Relaxed point defects in Al5C3N (P63mc)

Each is one defect in a periodic cell, named by the atoms that it adds and removes. Nearby atoms may have rearranged, and its site needn't be the most stable one. Unless it was free, the lattice is the bulk crystal's, which may come from another functional.

Al in place of one C atom (Al71C41N14, charge -1), loosely relaxed in r2SCAN:
126
Lattice="-6.5787 -5.6973 0 -8.2234 2.8487 0 -1.6447 2.8487 -21.6823" pbc="T T T"
Al -8.225 -0.954 -19.853
Al -11.515 -0.949 -19.923
Al -13.161 1.896 -19.921
Al -9.873 1.899 -19.922
Al -6.582 1.898 -19.929
Al -3.291 1.901 -19.855
Al -8.23 4.746 -19.855
C -13.154 -0.001 -19.623
C -9.875 0.002 -19.622
C -6.573 0.003 -19.622
C -11.517 2.84 -19.623
C -8.227 2.837 -19.621
C -4.945 2.852 -19.622
C -8.226 -2.851 -19.542
Al -13.138 -0.008 -17.676
Al -9.877 0.022 -17.675
Al -6.569 0.016 -17.674
Al -11.534 2.831 -17.677
Al -8.219 2.825 -17.673
Al -4.96 2.851 -17.675
Al -8.227 -2.852 -17.531
N -14.724 -1.003 -17.074
N -8.225 -0.854 -17.075
N -3.381 1.854 -17.074
N -11.498 -0.946 -17.032
N -13.171 1.882 -17.033
N -9.888 1.915 -17.03
N -6.582 1.899 -17.019
Al -14.64 -1.059 -15.219
Al -4.943 -0.976 -15.181
Al -11.48 -0.93 -15.181
Al -8.212 -0.752 -15.22
Al -3.472 1.815 -15.219
Al -9.899 1.925 -15.178
Al -6.572 1.899 -15.157
C -6.5 0.06 -14.251
Al -8.224 -2.848 -14.21
C -3.367 -0.06 -14.242
C -13.073 -0.028 -14.248
C -9.886 0.09 -14.249
C -8.211 2.756 -14.246
C -5.022 2.884 -14.248
Al -13.176 -1.917 -13.187
Al -11.52 0.949 -13.213
Al -8.204 0.936 -13.187
Al -4.931 0.957 -13.186
Al -10.042 -1.791 -13.145
Al -6.389 -1.812 -13.143
Al -9.875 3.596 -13.14
C -13.163 -1.903 -11.288
C -11.509 0.947 -11.303
C -8.213 0.94 -11.288
C -4.927 0.955 -11.285
C -9.899 -1.878 -11.246
C -6.537 -1.884 -11.245
C -1.644 0.905 -11.242
Al -8.221 -2.85 -11.047
Al -13.136 -0.011 -10.875
Al -9.866 0.02 -10.877
Al -6.569 0.013 -10.874
Al -3.304 -0.013 -10.875
Al -8.211 2.834 -10.874
Al -4.948 2.846 -10.875
Al -9.855 -1.905 -9.1
Al -6.586 -1.91 -9.099
Al -1.644 0.959 -9.1
Al -13.159 -1.903 -9.046
Al -11.51 0.947 -9.043
Al -8.218 0.945 -9.045
Al -4.931 0.95 -9.046
C -8.223 -2.85 -8.759
C -11.511 -2.847 -8.749
C -13.155 -0.003 -8.748
C -9.865 0.001 -8.748
C -6.575 -0.003 -8.748
C -3.29 -0.001 -8.747
C -8.224 2.846 -8.747
Al -8.222 -2.851 -6.825
Al -11.506 -2.846 -6.812
Al -4.936 -2.848 -6.811
Al -9.866 -0.007 -6.812
Al -6.574 -0.008 -6.811
Al -3.283 0.002 -6.811
Al -8.227 2.848 -6.811
N -13.156 -1.902 -6.164
N -9.865 -1.902 -6.16
N -6.574 -1.903 -6.16
N -11.509 0.946 -6.163
N -8.219 0.943 -6.164
N -4.929 0.948 -6.162
N -1.642 0.945 -6.16
Al -13.159 -1.905 -4.327
Al -9.867 -1.906 -4.325
Al -6.581 -1.909 -4.325
Al -3.288 -1.904 -4.326
Al -8.224 0.942 -4.328
Al -4.937 0.945 -4.326
Al -1.646 0.945 -4.326
C -11.515 -2.851 -3.401
C -8.224 -2.852 -3.398
C -4.935 -2.853 -3.401
C -9.868 -0.003 -3.4
C -6.58 -0.003 -3.401
C -3.291 -0.002 -3.401
C -8.224 2.845 -3.404
Al -9.87 -3.796 -2.335
Al -6.58 -3.803 -2.332
Al -11.514 -0.948 -2.335
Al -8.225 -0.947 -2.335
Al -4.936 -0.948 -2.337
Al -1.641 -0.943 -2.332
Al -6.587 1.904 -2.332
C -9.872 -3.799 -0.454
C -11.518 -0.951 -0.454
C -8.228 -0.95 -0.453
C -4.939 -0.951 -0.455
C -6.583 -3.807 -0.449
C -1.643 -0.946 -0.449
C -6.59 1.901 -0.45
Al -11.523 -2.856 -0.049
Al -8.219 -2.854 -0.049
Al -4.944 -2.856 -0.049
Al -9.873 0.006 -0.049
Al -6.583 0.005 -0.05
Al -3.286 -0.005 -0.05
Al -8.227 2.847 -0.024

N in place of one C atom (Al160C95N33, charge +1), relaxed in r2SCAN:
288
Lattice="13.1574 0 0 6.5787 11.3946 0 0 0 21.6823" pbc="T T T"
Al 3.293 1.905 1.787
Al 6.577 1.901 1.785
Al 9.86 1.903 1.786
Al 13.155 1.869 1.757
Al 8.223 4.75 1.785
Al 11.514 4.74 1.79
Al 14.797 4.742 1.79
Al 4.932 4.75 1.785
Al 6.579 7.592 1.786
Al 9.862 7.605 1.79
Al 13.156 7.598 1.791
Al 16.452 7.606 1.79
Al 11.502 10.449 1.79
Al 14.809 10.448 1.79
Al 8.194 10.463 1.758
Al 18.118 10.463 1.759
C 3.258 0.005 2.084
C 6.576 -0.001 2.088
C 9.895 0.002 2.085
C 11.522 2.823 2.084
C 14.786 2.824 2.084
C 4.933 2.851 2.088
C 8.22 2.85 2.088
C 6.577 5.697 2.088
C 9.868 5.699 2.088
C 13.155 5.695 2.088
C 16.443 5.7 2.088
C 11.508 8.549 2.088
C 14.803 8.549 2.088
C 4.95 8.571 2.084
C 8.207 8.572 2.085
N 13.155 0.001 2.166
Al 3.285 0.005 4.036
Al 6.576 0.003 4.036
Al 9.867 0.005 4.036
Al 1.645 2.848 4.036
Al 11.509 2.847 4.036
Al 4.934 2.852 4.036
Al 8.219 2.852 4.036
Al 6.576 5.697 4.036
Al 9.865 5.698 4.037
Al 13.155 5.699 4.035
Al 16.446 5.699 4.036
Al 4.936 8.547 4.036
Al 8.218 8.547 4.036
Al 11.51 8.548 4.036
Al 14.8 8.548 4.035
Al 13.156 0.002 4.099
N 3.286 1.901 4.672
N 6.577 1.902 4.673
N 9.868 1.901 4.672
N 13.156 1.883 4.668
N 11.512 4.744 4.672
N 14.8 4.744 4.672
N 4.932 4.75 4.674
N 8.222 4.75 4.674
N 6.577 7.601 4.672
N 9.862 7.602 4.672
N 13.156 7.599 4.676
N 16.45 7.603 4.672
N 8.207 10.456 4.668
N 11.505 10.45 4.672
N 14.806 10.451 4.672
N 18.105 10.456 4.668
Al 3.289 1.902 6.517
Al 6.577 1.901 6.517
Al 9.864 1.902 6.518
Al 13.156 1.902 6.523
Al 4.932 4.75 6.518
Al 8.222 4.75 6.518
Al 11.511 4.749 6.518
Al 14.8 4.749 6.518
Al 6.577 7.596 6.518
Al 9.866 7.598 6.518
Al 13.155 7.598 6.521
Al 16.445 7.598 6.518
Al 8.223 10.446 6.523
Al 11.511 10.447 6.518
Al 14.8 10.447 6.518
Al 18.089 10.446 6.523
C 3.287 0.002 7.436
C 6.576 0.001 7.438
C 9.866 0.002 7.436
C 13.155 0.001 7.437
C 11.51 2.849 7.436
C 14.8 2.849 7.436
C 4.932 2.85 7.438
C 8.22 2.85 7.438
C 6.576 5.698 7.438
C 9.866 5.699 7.438
C 13.155 5.698 7.438
C 16.444 5.699 7.438
C 8.22 8.547 7.436
C 11.509 8.548 7.438
C 14.8 8.548 7.438
C 18.089 8.547 7.436
Al 1.645 0.952 8.507
Al 4.934 0.952 8.507
Al 8.22 0.952 8.507
Al 11.509 0.952 8.507
Al 3.29 3.8 8.507
Al 6.577 3.799 8.509
Al 9.864 3.8 8.507
Al 13.156 3.799 8.507
Al 4.933 6.646 8.507
Al 8.221 6.646 8.507
Al 11.511 6.648 8.507
Al 14.8 6.648 8.507
Al 6.577 9.495 8.507
Al 9.866 9.497 8.507
Al 13.156 9.497 8.507
Al 16.445 9.497 8.507
C 1.642 0.95 10.395
C 4.931 0.949 10.395
C 8.221 0.949 10.395
C 11.51 0.95 10.395
C 3.287 3.798 10.395
C 6.576 3.798 10.396
C 9.866 3.798 10.395
C 13.155 3.798 10.394
C 4.931 6.647 10.395
C 8.221 6.647 10.395
C 11.51 6.647 10.395
C 14.799 6.647 10.394
C 6.576 9.495 10.395
C 9.865 9.495 10.394
C 13.155 9.495 10.395
C 16.444 9.496 10.394
Al 3.288 0 10.793
Al 6.577 0.001 10.793
Al 9.866 0 10.793
Al 13.156 0.001 10.792
Al 4.933 2.849 10.793
Al 8.222 2.849 10.793
Al 11.511 2.85 10.793
Al 14.8 2.85 10.793
Al 6.577 5.698 10.793
Al 9.866 5.698 10.793
Al 13.156 5.698 10.793
Al 16.445 5.698 10.793
Al 8.222 8.547 10.793
Al 11.511 8.547 10.793
Al 14.801 8.547 10.793
Al 18.089 8.547 10.793
Al 1.641 0.949 12.624
Al 4.931 0.949 12.624
Al 8.221 0.949 12.624
Al 11.51 0.949 12.624
Al 3.286 3.798 12.623
Al 6.576 3.798 12.625
Al 9.866 3.798 12.623
Al 13.155 3.798 12.624
Al 4.931 6.647 12.623
Al 8.221 6.647 12.624
Al 11.51 6.647 12.622
Al 14.8 6.647 12.622
Al 6.576 9.496 12.623
Al 9.865 9.495 12.624
Al 13.155 9.496 12.622
Al 16.444 9.495 12.624
C 3.287 0.001 12.927
C 6.577 0.001 12.927
C 9.866 0.001 12.927
C 13.155 0.001 12.928
C 4.932 2.849 12.927
C 8.222 2.849 12.927
C 11.511 2.849 12.927
C 14.8 2.849 12.927
C 6.577 5.698 12.927
C 9.866 5.698 12.927
C 13.155 5.698 12.925
C 16.445 5.698 12.927
C 8.221 8.547 12.927
C 11.511 8.546 12.925
C 14.8 8.547 12.925
C 18.09 8.547 12.927
Al 3.286 0 14.874
Al 6.577 -0.001 14.874
Al 9.868 -0.001 14.874
Al 13.155 0 14.876
Al 4.931 2.848 14.874
Al 8.223 2.848 14.874
Al 11.512 2.848 14.874
Al 14.799 2.848 14.874
Al 6.577 5.699 14.874
Al 9.867 5.698 14.874
Al 13.155 5.698 14.871
Al 16.444 5.698 14.874
Al 8.221 8.548 14.874
Al 11.511 8.546 14.871
Al 14.8 8.546 14.871
Al 18.09 8.548 14.874
N 1.64 0.948 15.53
N 4.93 0.947 15.522
N 8.222 0.947 15.522
N 11.512 0.948 15.529
N 3.284 3.797 15.523
N 6.576 3.797 15.518
N 9.868 3.797 15.522
N 13.155 3.799 15.521
N 4.93 6.649 15.522
N 8.222 6.649 15.522
N 11.511 6.647 15.52
N 14.799 6.647 15.52
N 6.576 9.497 15.529
N 9.866 9.495 15.521
N 13.155 9.494 15.52
N 16.444 9.494 15.521
Al 1.641 0.95 17.37
Al 4.934 0.949 17.362
Al 8.219 0.948 17.363
Al 11.511 0.949 17.37
Al 3.287 3.801 17.363
Al 6.576 3.799 17.358
Al 9.865 3.801 17.362
Al 13.154 3.807 17.36
Al 4.93 6.646 17.362
Al 8.223 6.646 17.362
Al 11.512 6.648 17.36
Al 14.798 6.648 17.36
Al 6.576 9.497 17.37
Al 9.873 9.492 17.36
Al 13.155 9.494 17.36
Al 16.437 9.491 17.36
C 6.577 -0.001 18.292
C 13.155 0.001 18.319
C 4.932 2.85 18.29
C 8.222 2.849 18.29
C 11.514 2.851 18.298
C 14.796 2.852 18.298
C 6.577 5.698 18.29
C 9.868 5.699 18.292
C 13.156 5.7 18.291
C 16.443 5.699 18.292
C 8.225 8.549 18.298
C 11.512 8.546 18.291
C 14.799 8.546 18.291
C 18.086 8.549 18.298
C 9.866 11.392 18.298
C 16.445 11.391 18.298
Al 13.155 1.931 19.346
Al 8.247 10.431 19.346
Al 18.063 10.431 19.345
Al 3.293 1.905 19.35
Al 6.576 1.899 19.353
Al 9.858 1.904 19.35
Al 4.931 4.749 19.353
Al 8.221 4.749 19.353
Al 11.51 4.755 19.353
Al 14.8 4.756 19.353
Al 6.577 7.589 19.35
Al 9.871 7.594 19.353
Al 13.155 7.597 19.353
Al 16.439 7.594 19.353
Al 11.516 10.443 19.353
Al 14.794 10.443 19.353
C 3.29 1.903 21.239
C 6.577 1.899 21.242
C 9.863 1.903 21.239
C 11.512 4.748 21.244
C 14.799 4.748 21.244
C 4.93 4.751 21.242
C 8.223 4.751 21.242
C 6.577 7.595 21.239
C 9.865 7.601 21.243
C 13.156 7.599 21.243
C 16.446 7.601 21.244
C 11.508 10.447 21.244
C 14.802 10.447 21.244
C 13.155 1.897 21.259
C 8.218 10.449 21.258
C 18.093 10.449 21.257
Al 13.155 0.001 21.424
Al 3.294 0.011 21.638
Al 6.576 0 21.643
Al 9.858 0.01 21.638
Al 1.653 2.853 21.638
Al 4.935 2.852 21.637
Al 8.217 2.852 21.637
Al 11.498 2.852 21.637
Al 6.576 5.694 21.637
Al 9.867 5.699 21.643
Al 13.155 5.7 21.642
Al 16.443 5.7 21.643
Al 4.936 8.536 21.638
Al 8.218 8.536 21.638
Al 11.511 8.547 21.642
Al 14.799 8.547 21.642

C in place of one N atom (Al160C97N31, charge -1), relaxed in r2SCAN:
288
Lattice="13.1574 0 0 6.5787 11.3946 0 0 0 21.6823" pbc="T T T"
Al 3.29 1.903 1.778
Al 6.577 1.902 1.774
Al 9.864 1.904 1.779
Al 4.932 4.749 1.777
Al 8.222 4.75 1.777
Al 11.508 4.751 1.777
Al 14.804 4.75 1.777
Al 6.577 7.598 1.778
Al 9.866 7.597 1.775
Al 13.156 7.595 1.783
Al 16.446 7.597 1.775
Al 8.221 10.443 1.777
Al 11.509 10.448 1.782
Al 14.802 10.449 1.781
Al 18.09 10.444 1.776
C 3.285 0.002 2.085
C 6.576 0.002 2.081
C 9.867 0.002 2.085
C 1.661 2.861 2.082
C 4.935 2.851 2.079
C 8.217 2.851 2.079
C 11.492 2.861 2.081
C 3.29 5.701 2.08
C 6.576 5.698 2.079
C 9.863 5.701 2.08
C 13.156 5.696 2.085
C 8.222 8.543 2.079
C 11.51 8.547 2.081
C 14.8 8.547 2.081
C 18.088 8.543 2.079
C 6.576 11.374 2.081
Al 13.156 1.901 2.156
Al 3.284 0.001 4.033
Al 6.575 0.002 4.03
Al 9.867 0.003 4.033
Al 4.94 2.847 4.029
Al 8.211 2.849 4.029
Al 1.684 2.874 4.049
Al 11.469 2.875 4.049
Al 6.576 5.699 4.029
Al 9.864 5.707 4.03
Al 13.156 5.696 4.034
Al 16.449 5.708 4.03
Al 8.226 8.539 4.029
Al 11.51 8.546 4.03
Al 14.802 8.548 4.03
Al 18.083 8.541 4.029
Al 6.575 11.348 4.048
C 13.156 1.901 4.568
N 3.33 1.902 4.68
N 6.577 1.902 4.676
N 9.823 1.906 4.68
N 4.937 4.751 4.675
N 8.218 4.753 4.675
N 11.489 4.786 4.681
N 14.825 4.786 4.681
N 6.576 7.593 4.675
N 9.866 7.598 4.676
N 13.157 7.604 4.674
N 16.446 7.598 4.676
N 8.239 10.408 4.68
N 11.514 10.443 4.675
N 14.795 10.446 4.674
N 18.069 10.41 4.68
Al 3.288 1.905 6.518
Al 6.577 1.903 6.518
Al 9.866 1.905 6.517
Al 13.156 1.9 6.459
Al 4.933 4.749 6.518
Al 8.221 4.75 6.518
Al 11.507 4.748 6.519
Al 14.804 4.747 6.518
Al 6.576 7.597 6.518
Al 9.864 7.596 6.518
Al 13.156 7.596 6.515
Al 16.447 7.596 6.518
Al 8.217 10.443 6.518
Al 11.509 10.447 6.516
Al 14.801 10.447 6.516
Al 18.092 10.444 6.518
C 3.287 0 7.442
C 6.576 0.001 7.442
C 9.865 0.001 7.442
C 4.936 2.852 7.449
C 8.217 2.852 7.448
C 3.291 5.7 7.449
C 6.576 5.698 7.447
C 9.861 5.7 7.449
C 13.155 5.699 7.442
C 4.932 8.542 7.448
C 8.22 8.542 7.448
C 11.51 8.546 7.442
C 14.8 8.547 7.442
C 1.655 2.857 7.462
C 11.497 2.857 7.462
C 6.576 11.38 7.462
Al 1.634 0.955 8.499
Al 4.93 0.952 8.502
Al 8.223 0.952 8.503
Al 11.52 0.956 8.499
Al 3.285 3.797 8.511
Al 6.577 3.799 8.507
Al 9.868 3.798 8.511
Al 13.155 3.787 8.499
Al 4.932 6.648 8.507
Al 8.221 6.648 8.507
Al 11.51 6.645 8.503
Al 14.801 6.645 8.503
Al 6.576 9.498 8.511
Al 9.863 9.497 8.502
Al 13.156 9.496 8.501
Al 16.447 9.497 8.502
C 1.642 0.949 10.392
C 4.931 0.949 10.393
C 8.221 0.949 10.393
C 11.51 0.949 10.392
C 3.288 3.799 10.401
C 6.576 3.798 10.397
C 9.863 3.799 10.401
C 13.155 3.797 10.391
C 4.932 6.646 10.397
C 8.22 6.646 10.397
C 11.51 6.647 10.393
C 14.799 6.646 10.393
C 6.576 9.493 10.401
C 9.865 9.495 10.393
C 13.155 9.495 10.392
C 16.444 9.495 10.393
Al 3.287 0.001 10.787
Al 6.577 0 10.788
Al 9.867 0 10.787
Al 13.155 -0.001 10.788
Al 4.933 2.849 10.791
Al 8.22 2.849 10.791
Al 11.51 2.849 10.788
Al 14.8 2.849 10.788
Al 6.577 5.697 10.792
Al 9.865 5.698 10.791
Al 13.155 5.696 10.787
Al 16.445 5.698 10.791
Al 8.222 8.545 10.791
Al 11.511 8.547 10.788
Al 14.8 8.546 10.788
Al 18.089 8.545 10.791
Al 1.641 0.949 12.617
Al 4.931 0.949 12.618
Al 8.22 0.949 12.618
Al 11.51 0.949 12.617
Al 3.287 3.798 12.618
Al 6.576 3.798 12.621
Al 9.864 3.798 12.618
Al 13.154 3.798 12.618
Al 4.93 6.646 12.62
Al 8.22 6.646 12.62
Al 11.51 6.647 12.618
Al 14.799 6.647 12.618
Al 6.575 9.495 12.618
Al 9.865 9.495 12.619
Al 13.154 9.495 12.619
Al 16.443 9.495 12.619
C 3.287 0 12.922
C 6.576 0 12.924
C 9.865 0 12.922
C 13.155 0 12.922
C 4.932 2.848 12.924
C 8.22 2.848 12.924
C 11.51 2.849 12.922
C 14.8 2.849 12.922
C 6.576 5.698 12.925
C 9.866 5.698 12.924
C 13.155 5.698 12.922
C 16.443 5.698 12.924
C 8.222 8.546 12.924
C 11.51 8.546 12.924
C 14.799 8.546 12.924
C 18.088 8.546 12.924
Al 3.288 -0.001 14.869
Al 6.576 0 14.873
Al 9.864 -0.001 14.869
Al 1.644 2.85 14.868
Al 4.932 2.849 14.87
Al 8.22 2.849 14.87
Al 11.508 2.85 14.868
Al 6.576 5.697 14.871
Al 9.865 5.698 14.871
Al 13.155 5.699 14.87
Al 16.445 5.698 14.871
Al 8.221 8.545 14.87
Al 11.51 8.546 14.873
Al 14.8 8.546 14.872
Al 18.088 8.545 14.87
Al 6.576 11.392 14.869
N 1.643 0.948 15.506
N 4.931 0.949 15.516
N 8.22 0.949 15.516
N 11.508 0.948 15.506
N 3.29 3.799 15.51
N 6.575 3.798 15.516
N 9.861 3.799 15.51
N 13.154 3.799 15.506
N 4.931 6.646 15.516
N 8.219 6.646 15.516
N 11.509 6.646 15.517
N 14.799 6.646 15.516
N 6.575 9.49 15.51
N 9.864 9.494 15.516
N 13.154 9.495 15.517
N 16.444 9.494 15.516
Al 1.649 0.945 17.347
Al 11.503 0.946 17.347
Al 13.155 3.807 17.347
Al 4.928 0.952 17.361
Al 8.224 0.952 17.361
Al 3.286 3.798 17.353
Al 6.575 3.798 17.36
Al 9.866 3.798 17.353
Al 4.931 6.647 17.36
Al 8.221 6.647 17.36
Al 11.509 6.642 17.361
Al 14.8 6.643 17.361
Al 6.576 9.496 17.353
Al 9.861 9.497 17.361
Al 13.154 9.495 17.361
Al 16.447 9.497 17.361
C 3.284 0.002 18.28
C 6.576 0.002 18.281
C 9.868 0.002 18.281
C 1.648 2.852 18.256
C 4.93 2.85 18.28
C 8.222 2.85 18.28
C 11.505 2.853 18.255
C 6.576 5.698 18.277
C 9.865 5.696 18.28
C 13.155 5.695 18.281
C 16.445 5.696 18.28
C 8.22 8.547 18.28
C 11.509 8.546 18.281
C 14.8 8.546 18.281
C 18.09 8.547 18.28
C 6.576 11.389 18.255
Al 6.576 1.902 19.346
Al 13.154 1.9 19.297
Al 4.93 4.747 19.344
Al 8.222 4.747 19.344
Al 6.576 7.599 19.344
Al 9.864 7.596 19.346
Al 13.154 7.593 19.348
Al 16.445 7.596 19.346
Al 11.506 10.448 19.347
Al 14.803 10.448 19.347
Al 3.271 1.906 19.355
Al 9.88 1.906 19.355
Al 11.513 4.733 19.355
Al 14.797 4.732 19.355
Al 8.208 10.455 19.355
Al 18.1 10.455 19.355
C 13.155 1.901 21.15
C 3.276 1.906 21.241
C 6.576 1.901 21.233
C 9.877 1.906 21.241
C 4.932 4.749 21.231
C 8.221 4.749 21.231
C 11.512 4.738 21.241
C 14.799 4.738 21.241
C 6.577 7.598 21.231
C 9.866 7.598 21.233
C 13.155 7.595 21.235
C 16.444 7.599 21.233
C 11.508 10.448 21.235
C 14.802 10.448 21.235
C 8.212 10.453 21.241
C 18.098 10.454 21.241
Al 3.281 0.004 21.632
Al 6.576 0 21.632
Al 9.87 0.005 21.632
Al 4.926 2.848 21.63
Al 8.226 2.848 21.63
Al 6.576 5.699 21.629
Al 9.869 5.694 21.63
Al 13.155 5.692 21.632
Al 16.44 5.695 21.63
Al 11.511 8.548 21.632
Al 14.797 8.547 21.632
Al 8.219 8.552 21.63
Al 18.09 8.552 21.63
Al 13.155 0.057 21.672
Al 11.559 2.821 21.672
Al 14.751 2.821 21.672
